Relaxed structures: Fm-3m BaO(100) on P4/nmm LaSF(001)

5 cells of BaO(100) on 5 of LaSF(001), with [03-1] along [120]; the film is strained by +3.5% and +3.5% in the plane and −1.9% along its normal. The learned potential PET-MAD placed the film on the substrate, for up to three pairs of terminations. DFT then relaxed up to 6 Å on each side of the interface, with the rest of the substrate held and the rest of the film rigid, and the same atoms of each slab alone.

The interface (35 Ba, 30 F, 30 La, 35 O and 30 S atoms), relaxed in r2SCAN+rVV10:
160
Lattice="4.0386 8.0772 0 -8.0772 4.0386 0 0 0 51.84" pbc="T T F"
S -6.056 4.04 6.746
S -2.017 4.04 6.746
S -6.056 8.078 6.746
S -2.017 8.078 6.746
S 2.022 8.078 6.746
La 0.004 2.014 7.641
La -4.034 6.053 7.641
La 0.004 6.053 7.641
La -4.034 10.092 7.641
La 0.004 10.092 7.641
F -2.017 2.016 9.257
F -4.033 4.034 9.258
F 0.006 4.034 9.258
F -6.055 6.054 9.257
F -2.017 6.054 9.257
F 2.022 6.054 9.257
F -4.033 8.072 9.258
F 0.006 8.072 9.258
F -2.017 10.093 9.257
F -4.033 12.111 9.258
La -6.056 4.037 10.863
La -2.017 4.037 10.863
La -6.056 8.076 10.863
La -2.017 8.076 10.863
La 2.022 8.076 10.863
S -4.039 2.019 11.686
S 0 2.019 11.686
S -4.039 6.058 11.686
S 0 6.058 11.686
S -4.039 10.097 11.686
S -6.058 4.039 13.792
S -2.019 4.039 13.792
S 2.019 4.039 13.792
S -2.019 8.077 13.792
S 2.019 8.077 13.792
La -4.039 2.019 14.614
La 0 2.019 14.614
La -4.039 6.058 14.614
La 0 6.058 14.614
La -4.039 10.097 14.614
F 0 0 16.205
F -2.019 2.019 16.205
F -4.039 4.039 16.205
F 0 4.039 16.205
F -6.058 6.058 16.205
F -2.019 6.058 16.205
F 2.019 6.058 16.205
F -4.039 8.077 16.205
F 0 8.077 16.205
F -2.019 10.096 16.205
La -6.058 4.039 17.796
La -2.019 4.039 17.796
La 2.019 4.039 17.796
La -2.019 8.077 17.796
La 2.019 8.077 17.796
S -4.039 2.019 18.619
S 0 2.019 18.619
S -4.039 6.058 18.619
S 0 6.058 18.619
S -4.039 10.097 18.619
S -6.058 4.039 20.724
S -2.019 4.039 20.724
S 2.019 4.039 20.724
S -2.019 8.077 20.724
S 2.019 8.077 20.724
La 0 2.012 21.532
La -4.038 6.056 21.535
La -0.004 6.067 21.529
La -4.027 10.097 21.538
La -0.01 10.098 21.546
F -2.03 2.02 23.14
F -4.043 4.047 23.146
F -0.005 4.045 23.132
F -6.058 6.053 23.142
F -2.021 6.063 23.15
F 2.029 6.06 23.139
F -4.037 8.071 23.143
F -0.003 8.083 23.147
F -2.023 10.098 23.148
F -4.041 12.105 23.15
La -2.022 4.041 24.692
La 2.017 4.038 24.666
La 2.016 8.072 24.701
La -6.054 4.044 24.772
La -2.034 8.08 24.765
S -0.019 2.026 25.594
S -4.048 6.06 25.649
S 0.018 6.065 25.616
S -4.053 2.04 25.652
S -4.029 10.07 25.658
Ba -5.3 7.963 28.833
Ba -2.064 10.27 28.842
Ba -0.554 1.454 28.869
Ba -2.994 4.693 28.858
O -5.929 4.815 28.932
Ba 0.259 7.075 28.888
O -2.68 7.489 28.947
O -0.425 4.095 29
O 2.805 6.532 29.034
O 0.594 9.737 29.073
O -5.391 7.856 31.414
O -0.539 1.41 31.52
Ba -0.123 4.261 31.511
O -3.018 4.675 31.461
Ba -5.809 5.056 31.495
Ba 3.115 6.693 31.524
O 0.21 7.035 31.532
Ba -2.554 7.484 31.533
O -2.175 10.287 31.485
Ba -3.355 1.842 31.552
Ba -0.563 1.409 34.234
O -3.39 1.813 34.234
O -0.159 4.237 34.234
Ba -2.986 4.64 34.234
O -5.813 5.044 34.234
O 3.071 6.66 34.234
Ba 0.244 7.064 34.234
O -2.583 7.467 34.234
Ba -5.41 7.871 34.234
Ba -2.179 10.294 34.234
O -0.563 1.409 36.94
Ba -3.39 1.813 36.94
Ba -0.159 4.237 36.94
O -2.986 4.64 36.94
Ba -5.813 5.044 36.94
Ba 3.071 6.66 36.94
O 0.244 7.064 36.94
Ba -2.583 7.467 36.94
O -5.41 7.871 36.94
O -2.179 10.294 36.94
Ba -0.563 1.409 39.645
O -3.39 1.813 39.645
O -0.159 4.237 39.645
Ba -2.986 4.64 39.645
O -5.813 5.044 39.645
O 3.071 6.66 39.645
Ba 0.244 7.064 39.645
O -2.583 7.467 39.645
Ba -5.41 7.871 39.645
Ba -2.179 10.294 39.645
O -0.584 1.404 42.424
Ba -3.387 1.817 42.368
Ba -0.156 4.24 42.368
O -3.007 4.635 42.424
Ba -5.81 5.048 42.368
Ba 3.075 6.663 42.368
O 0.224 7.058 42.424
Ba -2.579 7.471 42.368
O -5.43 7.866 42.424
O -2.199 10.289 42.424
O -3.399 1.791 44.911
O -0.168 4.214 44.911
O -5.822 5.022 44.911
O 3.063 6.637 44.911
O -2.591 7.445 44.911
Ba -0.567 1.405 45.021
Ba -2.99 4.636 45.021
Ba 0.241 7.059 45.021
Ba -5.413 7.867 45.021
Ba -2.182 10.29 45.021

The strained slab of Fm-3m BaO(100) alone (35 Ba and 35 O atoms), relaxed in r2SCAN+rVV10:
70
Lattice="4.0386 8.0772 0 -8.0772 4.0386 0 0 0 30.24" pbc="T T F"
Ba -0.507 1.457 7.061
Ba -2.929 4.688 7.061
Ba 0.302 7.111 7.062
Ba -5.353 7.919 7.061
Ba -2.122 10.342 7.061
O -0.34 4.098 7.176
O -5.995 4.906 7.176
O 2.891 6.522 7.176
O -2.764 7.328 7.176
O 0.467 9.753 7.176
O -0.56 1.416 9.65
Ba -3.344 1.851 9.709
Ba -0.112 4.274 9.71
O -2.983 4.647 9.65
Ba -5.766 5.082 9.709
Ba 3.119 6.697 9.71
O 0.248 7.07 9.651
Ba -2.536 7.505 9.71
O -5.407 7.878 9.65
O -2.175 10.3 9.65
Ba -0.549 1.424 12.421
O -3.376 1.828 12.421
O -0.145 4.251 12.421
Ba -2.972 4.655 12.421
O -5.799 5.059 12.421
O 3.086 6.674 12.421
Ba 0.259 7.078 12.421
O -2.568 7.482 12.421
Ba -5.395 7.886 12.421
Ba -2.165 10.309 12.421
O -0.549 1.424 15.126
Ba -3.376 1.828 15.126
Ba -0.145 4.251 15.126
O -2.972 4.655 15.126
Ba -5.799 5.059 15.126
Ba 3.086 6.674 15.126
O 0.259 7.078 15.126
Ba -2.568 7.482 15.126
O -5.395 7.886 15.126
O -2.165 10.309 15.126
Ba -0.549 1.424 17.831
O -3.376 1.828 17.831
O -0.145 4.251 17.831
Ba -2.972 4.655 17.831
O -5.799 5.059 17.831
O 3.086 6.674 17.831
Ba 0.259 7.078 17.831
O -2.568 7.482 17.831
Ba -5.395 7.886 17.831
Ba -2.165 10.309 17.831
O -0.569 1.419 20.611
Ba -3.373 1.832 20.555
Ba -0.142 4.255 20.555
O -2.992 4.65 20.611
Ba -5.796 5.062 20.555
Ba 3.089 6.678 20.555
O 0.238 7.073 20.611
Ba -2.565 7.486 20.555
O -5.416 7.88 20.611
O -2.185 10.304 20.611
O -3.385 1.806 23.097
O -0.154 4.229 23.097
O -5.808 5.037 23.097
O 3.077 6.652 23.097
O -2.577 7.46 23.097
Ba -0.552 1.42 23.207
Ba -2.976 4.651 23.207
Ba 0.255 7.074 23.207
Ba -5.399 7.882 23.207
Ba -2.168 10.305 23.207
